Relaxed structures: I-42d ZnSnP2(110) on P-4m2 AlGaAs2(100) [zincblende (110)]

1 cell of ZnSnP2(110) on 2 of AlGaAs2(100), with [1-1-1] along [011]; the film is strained by +0.5% and +0.4% in the plane and −0.2% along its normal. The learned potential PET-MAD placed the film on the substrate, for up to three pairs of terminations. DFT then relaxed up to 6 Å on each side of the interface, with the rest of the substrate held and the rest of the film rigid, and the same atoms of each slab alone.

The interface (12 Al, 24 As, 12 Ga, 24 P, 12 Sn and 12 Zn atoms), relaxed in r2SCAN+rVV10:
96
Lattice="3.9959 5.6719 0 -3.9959 5.6719 0 0 0 60.48" pbc="T T F"
As -2.001 4.082 7.118
As 1.995 4.082 7.118
Ga -0.003 5.254 7.81
Ga -0.003 10.925 7.81
Al -1.998 2.846 9.249
Al 1.998 2.846 9.249
As -0.002 1.431 9.367
As -0.002 7.103 9.367
As -1.995 4.216 11.321
As 2.001 4.216 11.321
Ga 0.004 5.653 11.365
Ga 0.004 11.325 11.365
As 0 1.421 13.343
Al -1.998 2.836 13.343
Al 1.998 2.836 13.343
As 0 7.093 13.343
Ga 0 0 15.341
As -1.998 4.251 15.341
As 1.998 4.251 15.341
Ga 0 5.672 15.341
As 0 1.421 17.339
Al -1.998 2.836 17.339
Al 1.998 2.836 17.339
As 0 7.093 17.339
Ga 0 0 19.337
As -1.998 4.251 19.337
As 1.998 4.251 19.337
Ga 0 5.672 19.337
As 0 1.421 21.335
Al -1.998 2.836 21.335
Al 1.998 2.836 21.335
As 0 7.093 21.335
Ga 0 0 23.333
As -1.998 4.251 23.333
As 1.998 4.251 23.333
Ga 0 5.672 23.333
As -0.003 1.425 25.321
As -0.003 7.091 25.325
Al -1.996 8.509 25.334
Al 1.991 8.509 25.333
As 1.982 4.245 27.339
As -1.99 4.253 27.337
Ga 0.001 5.698 27.338
Ga -0.009 11.314 27.286
As 0.001 1.459 29.247
Al 1.933 8.479 29.319
As -0.014 7.041 29.359
Al -1.945 8.515 29.358
P 1.898 4.101 31.337
P -1.915 4.188 31.254
Zn 0.054 5.567 31.315
Sn -0.064 11.22 31.329
P -0.111 6.976 33.209
Zn -2.008 8.413 33.264
Sn 1.981 8.368 33.306
P 0.086 1.309 33.389
P 2.071 4.136 35.185
Sn -0.01 5.553 35.279
Zn -0.021 11.225 35.283
P -2.1 4.144 35.362
P -0.102 1.305 37.179
P 0.075 6.978 37.35
Sn -2.011 8.388 37.264
Zn 1.984 8.394 37.265
P -1.924 4.144 39.166
P 1.896 4.141 39.337
Zn -0.012 5.556 39.251
Sn -0.014 11.225 39.25
P -0.102 6.977 41.152
Zn -2.011 8.394 41.238
Sn 1.985 8.389 41.237
P 0.075 1.306 41.323
P 2.072 4.144 43.139
Sn -0.014 5.553 43.223
Zn -0.012 11.228 43.224
P -2.099 4.141 43.309
P -0.102 1.305 45.124
Sn -2.011 8.388 45.21
Zn 1.984 8.394 45.211
P 0.075 6.978 45.295
P -1.924 4.144 47.112
Zn -0.012 5.556 47.197
Sn -0.014 11.225 47.196
P 1.896 4.141 47.282
P -0.101 6.961 49.09
Zn -2.008 8.382 49.165
Sn 1.977 8.387 49.173
P 0.067 1.292 49.289
P 2.103 4.165 51.075
P -2.115 4.151 51.245
Sn -0.004 5.527 51.183
Zn -0.008 11.293 51.298
Zn 2.04 8.029 52.738
Sn -2.097 8.014 52.754
P 0.039 6.865 53.32
P -0.096 1.137 53.382

The strained slab of I-42d ZnSnP2(110) alone (24 P, 12 Sn and 12 Zn atoms), relaxed in r2SCAN+rVV10:
48
Lattice="3.9959 5.6719 0 -3.9959 5.6719 0 0 0 35.84" pbc="T T F"
P -1.956 4.02 6.829
P 1.887 3.96 6.762
Zn 0.031 5.168 7.438
Sn -0.109 10.827 7.41
P -0.121 6.975 8.902
Zn -1.997 8.456 8.86
Sn 1.985 8.359 8.961
P 0.109 1.331 9.069
P 2.061 4.128 10.86
Sn -0.029 5.545 10.98
Zn -0.012 11.213 10.986
P -2.106 4.118 11.053
P -0.108 1.303 12.868
P 0.069 6.976 13.04
Sn -2.018 8.386 12.954
Zn 1.978 8.392 12.955
P -1.93 4.142 14.856
Zn -0.019 5.554 14.941
Sn -0.021 11.222 14.94
P 1.89 4.138 15.026
P -0.108 6.975 16.841
Zn -2.018 8.392 16.928
Sn 1.978 8.386 16.927
P 0.069 1.304 17.012
P 2.066 4.142 18.828
Sn -0.021 5.55 18.913
Zn -0.019 11.226 18.914
P -2.106 4.138 18.999
P -0.108 1.303 20.814
Sn -2.018 8.386 20.899
Zn 1.978 8.392 20.9
P 0.069 6.976 20.985
P -1.93 4.142 22.801
Zn -0.019 5.554 22.886
Sn -0.021 11.222 22.885
P 1.89 4.138 22.972
P -0.107 6.958 24.78
Zn -2.014 8.379 24.855
Sn 1.971 8.384 24.863
P 0.061 1.29 24.979
P 2.097 4.163 26.765
P -2.121 4.149 26.935
Sn -0.011 5.525 26.873
Zn -0.015 11.29 26.988
Sn -2.104 8.011 28.444
Zn 2.033 8.027 28.427
P 0.033 6.863 29.01
P -0.102 1.135 29.072

The interface (12 Al, 24 As, 12 Ga, 24 P, 12 Sn and 12 Zn atoms), relaxed in r2SCAN+rVV10:
96
Lattice="3.9959 5.6719 0 -3.9959 5.6719 0 0 0 60.48" pbc="T T F"
As -0.009 1.241 7.12
As -0.009 6.913 7.12
Al -2.006 8.099 7.777
Al 1.989 8.099 7.777
Ga 0 0.022 9.267
Ga 0 5.694 9.267
As -1.999 4.26 9.359
As 1.997 4.26 9.359
As -0.003 1.404 11.334
As -0.003 7.076 11.334
Al -2 8.499 11.359
Al 1.996 8.499 11.359
Ga 0 0 13.345
As -1.998 4.251 13.345
As 1.998 4.251 13.345
Ga 0 5.672 13.345
As 0 1.421 15.343
Al -1.998 2.836 15.343
Al 1.998 2.836 15.343
As 0 7.093 15.343
Ga 0 0 17.341
As -1.998 4.251 17.341
As 1.998 4.251 17.341
Ga 0 5.672 17.341
As 0 1.421 19.339
Al -1.998 2.836 19.339
Al 1.998 2.836 19.339
As 0 7.093 19.339
Ga 0 0 21.337
As -1.998 4.251 21.337
As 1.998 4.251 21.337
Ga 0 5.672 21.337
As 0 1.421 23.334
Al -1.998 2.836 23.334
Al 1.998 2.836 23.334
As 0 7.093 23.334
As 1.999 4.249 25.329
As -1.995 4.257 25.325
Ga 0.007 5.674 25.336
Ga 3.993 5.671 25.333
As 0.011 1.418 27.335
Al 2.005 2.852 27.34
As -0.006 7.084 27.34
Al 1.996 8.482 27.296
As -1.984 4.297 29.254
Ga 3.935 5.639 29.317
As 1.992 4.195 29.363
Ga 0.07 5.683 29.361
P 0.097 1.35 31.246
P -0.089 6.938 31.334
Zn -1.933 8.399 31.317
Sn 1.948 8.381 31.33
P 1.902 4.135 33.209
Zn 0.005 5.571 33.256
Sn -0.002 11.201 33.298
P -1.898 4.141 33.388
P 0.09 6.968 35.179
Sn -1.991 8.385 35.278
Zn 1.993 8.385 35.281
P -0.086 1.304 35.357
P -2.084 4.138 37.175
P 2.089 4.139 37.346
Sn 0.003 5.549 37.261
Zn 0.002 11.226 37.262
P 0.09 1.305 39.162
Zn -1.994 8.389 39.248
Sn 2 8.385 39.247
P -0.086 6.973 39.333
P 1.912 4.138 41.148
Zn 0.002 5.555 41.234
Sn 0.003 11.221 41.233
P -1.907 4.139 41.319
P 0.09 6.977 43.135
Sn -1.996 8.385 43.219
Zn 2.002 8.389 43.22
P -0.086 1.301 43.306
P -2.084 4.138 45.121
Sn 0.003 5.549 45.206
Zn 0.002 11.226 45.207
P 2.089 4.139 45.292
P 0.09 1.305 47.108
Zn -1.994 8.389 47.193
Sn 2 8.385 47.192
P -0.086 6.973 47.279
P 1.913 4.122 49.087
Zn 0.006 5.542 49.161
Sn -0.005 11.22 49.17
P -1.915 4.125 49.285
P 0.121 6.998 51.071
P -0.101 1.312 51.242
Sn -1.986 8.36 51.18
Zn 2.006 8.453 51.294
Zn 0.058 10.862 52.734
Sn -0.084 5.175 52.751
P 2.053 4.026 53.317
P -2.078 3.97 53.379
